Relaxed crystal structures

MnCrF6 (P-1), relaxed in r2SCAN:
{"group": "P-1", "cell": {"a": 4.902, "b": 4.935, "c": 5.228, "alpha": 62.62, "beta": 89.82, "gamma": 61.38}, "sites": [["Mn", "1a", 0, 0, 0], ["Cr", "1f", 0.5, 0, 0.5], ["F", "2i", 0.1234, 0.1249, 0.2479], ["F", "2i", 0.2464, 0.1311, 0.7517], ["F", "2i", 0.3926, 0.4773, 0.2603]]}

MnRuF6 (R-3), relaxed in r2SCAN:
{"group": "R-3", "cell": {"a": 5.067, "c": 13.999}, "sites": [["Mn", "3a", 0, 0, 0], ["Ru", "3b", 0, 0, 0.5], ["F", "18f", 0.3097, -0.0348, 0.086]]}

MnOsF6 (P-1), relaxed in r2SCAN:
{"group": "P-1", "cell": {"a": 5.161, "b": 5.038, "c": 5.535, "alpha": 64.05, "beta": 90.54, "gamma": 59.84}, "sites": [["Mn", "1a", 0, 0, 0], ["Os", "1f", 0.5, 0, 0.5], ["F", "2i", 0.117, 0.1461, 0.2562], ["F", "2i", 0.2642, 0.1356, 0.7387], ["F", "2i", 0.3932, 0.4875, 0.2552]]}

MnRuF6 (P-1), relaxed in r2SCAN:
{"group": "P-1", "cell": {"a": 5.118, "b": 5.05, "c": 5.436, "alpha": 63.09, "beta": 90.39, "gamma": 59.84}, "sites": [["Mn", "1a", 0, 0, 0], ["Ru", "1f", 0.5, 0, 0.5], ["F", "2i", 0.1192, 0.1382, 0.2597], ["F", "2i", 0.2579, 0.1382, 0.7395], ["F", "2i", 0.391, 0.4898, 0.2542]]}
